Relaxed structures: In0.3125Ga0.6875As/Al0.25Ga0.75As0.75Sb0.25 on GaAs(001)

Each layer is strained to the substrate's lattice, and an alloy is one quasirandom cell.

A superlattice of the two layers (Al4As41Ga35In9Sb7), relaxed in r2SCAN:
96
Lattice="7.9917 0 0 0 7.9917 0 0 0 35.4078" pbc="T T T"
Ga 3.99 4.015 0.718
In 3.952 7.977 0.675
In 0.002 4.013 0.936
In 0.057 7.968 0.898
As 5.839 4.083 2.299
As 5.937 7.901 2.331
As 2.14 3.994 2.375
As 2.073 0.007 2.48
In 5.954 2.002 3.819
Ga 2.044 5.974 3.832
Ga 5.944 5.988 3.786
Ga 2.05 2.022 3.851
As 7.967 5.98 5.179
As 0.085 2.008 5.3
As 4.019 5.993 5.263
As 3.918 1.999 5.386
Ga 4.004 4.033 6.705
Ga 7.984 4.03 6.659
Ga 3.999 7.955 6.704
Ga 7.985 7.955 6.66
As 1.988 4.097 8.04
As 5.986 0.003 8.126
As 6.001 3.999 8.109
As 1.997 7.893 8.057
Ga 2.009 5.985 9.529
Ga 5.98 5.985 9.539
In 2.016 2.008 9.55
Ga 5.975 2.016 9.553
As 0.015 6.001 10.885
As 7.896 1.987 11.008
As 3.977 5.921 10.972
As 4.088 2.09 11.1
In 0.028 4.037 12.547
Ga 3.988 4.048 12.549
In 0.006 7.946 12.576
In 3.997 7.959 12.58
As 5.912 4.126 14.014
As 2.092 4.005 14.121
As 1.996 0.011 14.225
As 6.002 7.877 14.182
In 5.997 2.062 15.546
Ga 2.012 2.029 15.593
Ga 5.988 5.94 15.602
Ga 2.008 5.983 15.585
As 0 5.953 17.014
As 4 5.971 17.001
As 0.083 2.044 17.086
As 3.927 2.026 17.069
Ga 4.056 7.979 18.372
Ga 7.931 7.98 18.409
Ga 0.036 4.016 18.525
Ga 3.963 4.015 18.461
As 5.962 4 19.845
As 5.964 0.002 19.864
Sb 2.027 7.97 19.933
As 2.037 4.017 19.954
Ga 5.92 2.024 21.27
Ga 5.92 5.973 21.274
Ga 2.1 2.081 21.416
Ga 2.101 5.91 21.462
As 4.054 2.031 22.851
Sb 7.959 2.04 22.857
Sb 7.949 5.948 22.876
As 4.065 5.964 22.87
Al 4.1 0.008 24.235
Ga 4.036 3.99 24.344
Ga 7.879 0.005 24.406
Al 7.985 3.986 24.549
Sb 2.026 7.98 25.821
As 5.94 7.989 25.845
As 2.049 3.993 25.85
As 5.961 3.996 25.858
Ga 5.977 2.007 27.253
Ga 2.004 2.065 27.345
Al 5.977 5.981 27.262
Al 2.002 5.896 27.368
As 4.026 2.024 28.698
As 7.951 2.017 28.715
As 4.026 5.958 28.706
As 7.948 5.965 28.725
Ga 4.062 0.001 30.036
Ga 7.893 0.001 30.123
Ga 4.024 3.986 30.138
Ga 7.946 3.986 30.184
As 2.022 3.978 31.528
Sb 2.034 0.011 31.592
As 5.924 0 31.584
As 5.953 3.99 31.603
Ga 5.883 2.003 33.017
Ga 2.102 5.869 33.029
Ga 5.885 5.985 33.011
Ga 2.098 2.118 33.08
Sb 7.973 2.014 34.519
As 3.984 5.884 34.544
Sb 0.005 5.971 34.477
As 4.003 2.109 34.58
